Relaxed structures from a DFT study of CHCCHCHCC adsorbed on Si-terminated PtSi(011) (axes b < a < c)

They can include metastable forms and reference structures, such as a clean host or a free molecule. Learned potentials proposed many of the starting structures, and made any amorphous part.

A slab (C6H3Pt48Si48), relaxed in rev-vdW-DF2 with the first 48 atoms held:
105
Lattice="13.2958 0 0 -5.9615 11.8844 0 0 0 25" pbc="T T F"
Si 6.135 1.099 6
Si 12.101 1.52 6
Si 1.321 4.07 6
Si 7.286 4.491 6
Si -3.494 7.041 6
Si 2.472 7.462 6
Si 4.988 10.012 6
Si -2.342 10.433 6
Pt 3.877 0.831 6.859
Pt 8.06 2.352 6.859
Pt -0.938 3.802 6.859
Pt 3.245 5.323 6.859
Pt 7.544 6.773 6.859
Pt -1.569 8.294 6.859
Pt 2.729 9.744 6.859
Pt 6.912 11.265 6.859
Pt 10.164 0.376 7.21
Pt 1.167 1.826 7.21
Pt 5.35 3.347 7.21
Pt 9.648 4.797 7.21
Pt 0.535 6.318 7.21
Pt 4.834 7.768 7.21
Pt -4.279 9.289 7.21
Pt 0.019 10.739 7.21
Si 7.906 0.108 8.069
Si 10.422 2.658 8.069
Si 3.091 3.079 8.069
Si 5.607 5.629 8.069
Si -1.723 6.051 8.069
Si 0.793 8.601 8.069
Si 6.758 9.022 8.069
Si -4.021 11.572 8.069
Si 4.608 0.151 9.099
Si 7.124 2.701 9.099
Si -0.206 3.122 9.099
Si 2.31 5.672 9.099
Si 8.275 6.093 9.099
Si -2.505 8.643 9.099
Si 3.461 9.065 9.099
Si 5.977 11.615 9.099
Pt 0.567 0.984 9.958
Pt 4.866 2.433 9.958
Pt 9.049 3.955 9.958
Pt 0.051 5.405 9.958
Pt 4.234 6.926 9.958
Pt 8.533 8.376 9.958
Pt -0.58 9.897 9.958
Pt 3.719 11.347 9.958
Pt 11.202 1.969 10.213
Pt 6.941 0.447 10.258
Pt 2.139 3.438 10.261
Pt 6.355 4.942 10.261
Pt -2.697 6.415 10.291
Pt 1.547 7.907 10.285
Pt 5.802 9.378 10.264
Pt -3.265 10.88 10.267
Si 8.93 1.662 10.995
Si 2.841 1.295 11.124
Si -1.966 4.273 11.066
Si 4.117 4.62 11.119
Si 6.51 7.238 11.129
Si -0.693 7.594 11.125
Si 7.805 10.535 11.12
Si 1.699 10.198 11.165
Si -0.395 1.18 12.267
Si 5.481 1.623 12.27
Si 8.023 4.192 12.288
Si 0.723 4.613 12.288
Si 3.211 7.191 12.312
Si 9.223 7.535 12.302
Si -1.555 10.12 12.299
Si 4.398 10.5 12.298
Pt 10.529 0.952 12.829
Pt 7.793 1.902 13.038
Pt 1.542 2.424 13.046
Pt 5.695 3.946 13.027
Pt -3.884 9.853 13.034
Pt -1.243 3.375 13.11
Pt 9.983 5.299 13.131
Pt 0.897 6.914 13.109
Pt 5.214 8.346 13.069
Pt 0.405 11.322 13.107
Pt 3.572 0.403 13.206
Pt 3.007 4.88 13.206
Pt 7.251 6.359 13.212
Pt -1.786 7.825 13.235
Pt 6.706 10.781 13.202
Pt 2.453 9.398 13.321
Si 9.818 2.92 14.131
Si -1.031 5.669 14.108
Si 2.711 11.796 14.137
Si 1.299 0.146 14.17
Si 3.792 2.708 14.166
Si 4.964 6.087 14.175
Si 7.514 8.642 14.182
Si 0.137 9.09 14.182
C 9.076 0.755 15.788
C -1.189 5.047 15.8
C 9.551 2.057 15.864
C -1.839 4.389 16.62
H 8.932 0.219 16.737
C 9.846 2.604 17.168
C 10.687 3.634 17.507
H 9.379 2.08 18.01
H 10.793 3.868 18.571

A slab (C6H3Pt48Si48), relaxed in rev-vdW-DF2 with the first 48 atoms held:
105
Lattice="13.2958 0 0 -5.9615 11.8844 0 0 0 25" pbc="T T F"
Si 6.135 1.099 6
Si 12.101 1.52 6
Si 1.321 4.07 6
Si 7.286 4.491 6
Si -3.494 7.041 6
Si 2.472 7.462 6
Si 4.988 10.012 6
Si -2.342 10.433 6
Pt 3.877 0.831 6.859
Pt 8.06 2.352 6.859
Pt -0.938 3.802 6.859
Pt 3.245 5.323 6.859
Pt 7.544 6.773 6.859
Pt -1.569 8.294 6.859
Pt 2.729 9.744 6.859
Pt 6.912 11.265 6.859
Pt 10.164 0.376 7.21
Pt 1.167 1.826 7.21
Pt 5.35 3.347 7.21
Pt 9.648 4.797 7.21
Pt 0.535 6.318 7.21
Pt 4.834 7.768 7.21
Pt -4.279 9.289 7.21
Pt 0.019 10.739 7.21
Si 7.906 0.108 8.069
Si 10.422 2.658 8.069
Si 3.091 3.079 8.069
Si 5.607 5.629 8.069
Si -1.723 6.051 8.069
Si 0.793 8.601 8.069
Si 6.758 9.022 8.069
Si -4.021 11.572 8.069
Si 4.608 0.151 9.099
Si 7.124 2.701 9.099
Si -0.206 3.122 9.099
Si 2.31 5.672 9.099
Si 8.275 6.093 9.099
Si -2.505 8.643 9.099
Si 3.461 9.065 9.099
Si 5.977 11.615 9.099
Pt 0.567 0.984 9.958
Pt 4.866 2.433 9.958
Pt 9.049 3.955 9.958
Pt 0.051 5.405 9.958
Pt 4.234 6.926 9.958
Pt 8.533 8.376 9.958
Pt -0.58 9.897 9.958
Pt 3.719 11.347 9.958
Pt 11.173 1.982 10.24
Pt 5.797 9.349 10.22
Pt 6.94 0.473 10.283
Pt 2.137 3.43 10.297
Pt 6.365 4.938 10.263
Pt -2.682 6.406 10.255
Pt 1.547 7.909 10.263
Pt -3.244 10.89 10.26
Si 7.772 10.575 11.023
Si 2.861 1.299 11.149
Si 8.926 1.664 11.101
Si -1.965 4.273 11.129
Si 4.136 4.605 11.13
Si 6.534 7.218 11.145
Si -0.684 7.575 11.117
Si 1.678 10.21 11.113
Si -0.42 1.251 12.275
Si 5.562 1.648 12.295
Si 8.063 4.228 12.311
Si 0.744 4.576 12.308
Si 3.235 7.13 12.288
Si 9.239 7.562 12.276
Si -1.532 10.147 12.287
Si 4.341 10.546 12.252
Pt 10.522 1.009 12.945
Pt -3.893 9.896 12.932
Pt 0.922 6.907 13.026
Pt 5.211 8.348 12.996
Pt 5.766 3.977 13.05
Pt 10.044 5.405 13.07
Pt 6.632 10.837 13.064
Pt 3.629 0.455 13.246
Pt 7.851 1.923 13.219
Pt 1.53 2.352 13.184
Pt -1.224 3.4 13.212
Pt 3.023 4.826 13.216
Pt -1.769 7.843 13.203
Pt 2.425 9.328 13.193
Pt 0.414 11.334 13.152
Pt 7.283 6.442 13.314
Si 1.347 0.02 14.126
Si 7.552 8.784 14.081
Si 2.697 11.639 14.102
Si 3.878 2.726 14.195
Si 9.793 3.134 14.159
Si -0.967 5.693 14.184
Si 4.964 6.114 14.159
Si 0.16 9.066 14.178
C 7.141 9.94 15.518
C 7.561 11.273 15.571
C 3.628 11.577 15.659
H 6.415 9.616 16.278
C 4.62 11.824 16.352
C 13.011 0.309 16.574
C 11.716 0.467 16.985
H 0.452 0.986 17.018
H 11.524 1.185 17.79

A slab (C6H3Pt48Si48), relaxed in rev-vdW-DF2 with the first 48 atoms held:
105
Lattice="13.2958 0 0 -5.9615 11.8844 0 0 0 25" pbc="T T F"
Si 6.135 1.099 6
Si 12.101 1.52 6
Si 1.321 4.07 6
Si 7.286 4.491 6
Si -3.494 7.041 6
Si 2.472 7.462 6
Si 4.988 10.012 6
Si -2.342 10.433 6
Pt 3.877 0.831 6.859
Pt 8.06 2.352 6.859
Pt -0.938 3.802 6.859
Pt 3.245 5.323 6.859
Pt 7.544 6.773 6.859
Pt -1.569 8.294 6.859
Pt 2.729 9.744 6.859
Pt 6.912 11.265 6.859
Pt 10.164 0.376 7.21
Pt 1.167 1.826 7.21
Pt 5.35 3.347 7.21
Pt 9.648 4.797 7.21
Pt 0.535 6.318 7.21
Pt 4.834 7.768 7.21
Pt -4.279 9.289 7.21
Pt 0.019 10.739 7.21
Si 7.906 0.108 8.069
Si 10.422 2.658 8.069
Si 3.091 3.079 8.069
Si 5.607 5.629 8.069
Si -1.723 6.051 8.069
Si 0.793 8.601 8.069
Si 6.758 9.022 8.069
Si -4.021 11.572 8.069
Si 4.608 0.151 9.099
Si 7.124 2.701 9.099
Si -0.206 3.122 9.099
Si 2.31 5.672 9.099
Si 8.275 6.093 9.099
Si -2.505 8.643 9.099
Si 3.461 9.065 9.099
Si 5.977 11.615 9.099
Pt 0.567 0.984 9.958
Pt 4.866 2.433 9.958
Pt 9.049 3.955 9.958
Pt 0.051 5.405 9.958
Pt 4.234 6.926 9.958
Pt 8.533 8.376 9.958
Pt -0.58 9.897 9.958
Pt 3.719 11.347 9.958
Pt 6.329 4.921 10.225
Pt -2.664 6.416 10.249
Pt 6.947 0.471 10.259
Pt 11.188 1.96 10.285
Pt 2.132 3.446 10.264
Pt 1.542 7.904 10.258
Pt 5.798 9.411 10.256
Pt -3.28 10.876 10.295
Si 6.542 7.235 11.033
Si 2.835 1.305 11.131
Si 8.951 1.621 11.093
Si -1.935 4.266 11.111
Si 4.094 4.617 11.147
Si -0.685 7.586 11.132
Si 1.689 10.213 11.118
Si 7.785 10.57 11.141
Si 8.059 4.148 12.249
Si -0.444 1.26 12.294
Si 5.497 1.634 12.285
Si 0.743 4.646 12.314
Si 3.189 7.19 12.277
Si 9.227 7.604 12.269
Si -1.627 10.139 12.304
Si 4.368 10.606 12.282
Pt 5.203 8.386 12.922
Pt 5.696 3.947 13.012
Pt 10.057 5.391 12.974
Pt 0.369 11.342 13.027
Pt 1.55 2.478 13.057
Pt 7.303 6.314 13.073
Pt 0.905 6.943 13.077
Pt 3.537 0.408 13.218
Pt 10.522 0.995 13.152
Pt 7.826 1.878 13.153
Pt -1.217 3.425 13.24
Pt -1.797 7.851 13.217
Pt 2.416 9.364 13.202
Pt -3.968 9.851 13.163
Pt 6.686 10.88 13.24
Pt 3.072 4.944 13.321
Si 9.787 3.174 14.094
Si 5.046 6.242 14.093
Si 7.334 8.64 14.085
Si 1.275 0.228 14.19
Si 3.821 2.719 14.161
Si -1.01 5.704 14.178
Si 0.135 9.114 14.188
Si 2.65 11.633 14.173
C 7.245 7.368 15.494
C 8.968 3.653 15.636
C 6.202 6.457 15.633
H 8.066 7.296 16.221
C 8.076 4.115 16.351
C 6.109 5.531 16.76
C 6.967 4.533 17.104
H 5.197 5.629 17.36
H 6.729 3.938 17.992

A slab (C6H3Pt48Si48), relaxed in rev-vdW-DF2 with the first 48 atoms held:
105
Lattice="13.2958 0 0 -5.9615 11.8844 0 0 0 25" pbc="T T F"
Si 6.135 1.099 6
Si 12.101 1.52 6
Si 1.321 4.07 6
Si 7.286 4.491 6
Si -3.494 7.041 6
Si 2.472 7.462 6
Si 4.988 10.012 6
Si -2.342 10.433 6
Pt 3.877 0.831 6.859
Pt 8.06 2.352 6.859
Pt -0.938 3.802 6.859
Pt 3.245 5.323 6.859
Pt 7.544 6.773 6.859
Pt -1.569 8.294 6.859
Pt 2.729 9.744 6.859
Pt 6.912 11.265 6.859
Pt 10.164 0.376 7.21
Pt 1.167 1.826 7.21
Pt 5.35 3.347 7.21
Pt 9.648 4.797 7.21
Pt 0.535 6.318 7.21
Pt 4.834 7.768 7.21
Pt -4.279 9.289 7.21
Pt 0.019 10.739 7.21
Si 7.906 0.108 8.069
Si 10.422 2.658 8.069
Si 3.091 3.079 8.069
Si 5.607 5.629 8.069
Si -1.723 6.051 8.069
Si 0.793 8.601 8.069
Si 6.758 9.022 8.069
Si -4.021 11.572 8.069
Si 4.608 0.151 9.099
Si 7.124 2.701 9.099
Si -0.206 3.122 9.099
Si 2.31 5.672 9.099
Si 8.275 6.093 9.099
Si -2.505 8.643 9.099
Si 3.461 9.065 9.099
Si 5.977 11.615 9.099
Pt 0.567 0.984 9.958
Pt 4.866 2.433 9.958
Pt 9.049 3.955 9.958
Pt 0.051 5.405 9.958
Pt 4.234 6.926 9.958
Pt 8.533 8.376 9.958
Pt -0.58 9.897 9.958
Pt 3.719 11.347 9.958
Pt 6.928 0.481 10.29
Pt 11.173 1.95 10.254
Pt 2.139 3.441 10.259
Pt 6.362 4.938 10.268
Pt -2.673 6.402 10.258
Pt 1.547 7.897 10.272
Pt 5.812 9.384 10.258
Pt -3.26 10.881 10.252
Si 1.711 10.221 11.034
Si 2.847 1.294 11.121
Si 8.94 1.655 11.117
Si -1.952 4.245 11.125
Si 4.131 4.603 11.122
Si 6.512 7.237 11.114
Si -0.7 7.615 11.121
Si 7.806 10.552 11.113
Si -0.407 1.222 12.293
Si 5.539 1.642 12.28
Si 8.042 4.173 12.274
Si 0.734 4.627 12.31
Si 3.242 7.124 12.28
Si 9.172 7.571 12.256
Si 4.434 10.585 12.263
Si -1.542 10.069 12.377
Pt 1.564 2.424 13.045
Pt 5.732 3.933 13.041
Pt 9.998 5.342 13.04
Pt 0.878 6.946 13
Pt 5.224 8.366 13.021
Pt -3.91 9.902 13.024
Pt 0.403 11.325 13.047
Pt 10.561 0.993 13.069
Pt -1.883 7.798 13.149
Pt 2.5 9.344 13.057
Pt 3.6 0.415 13.193
Pt 7.843 1.914 13.213
Pt 3.038 4.851 13.21
Pt 7.244 6.356 13.196
Pt 6.701 10.819 13.198
Pt -1.205 3.379 13.26
Si -1.117 5.616 14.144
Si 7.482 8.65 14.143
Si 2.708 11.7 14.132
Si 1.33 0.155 14.172
Si 3.837 2.699 14.182
Si 9.764 3.124 14.188
Si 4.961 6.113 14.165
Si 0.727 9.615 14.641
C -0.464 7.149 14.797
C 0.026 8.175 15.578
C 2.676 11.128 15.926
C 1.725 10.167 16.139
H 3.381 11.478 16.69
C 0.503 8.264 16.927
C 1.365 9.312 17.233
H 0.259 7.491 17.662
H 1.794 9.416 18.234
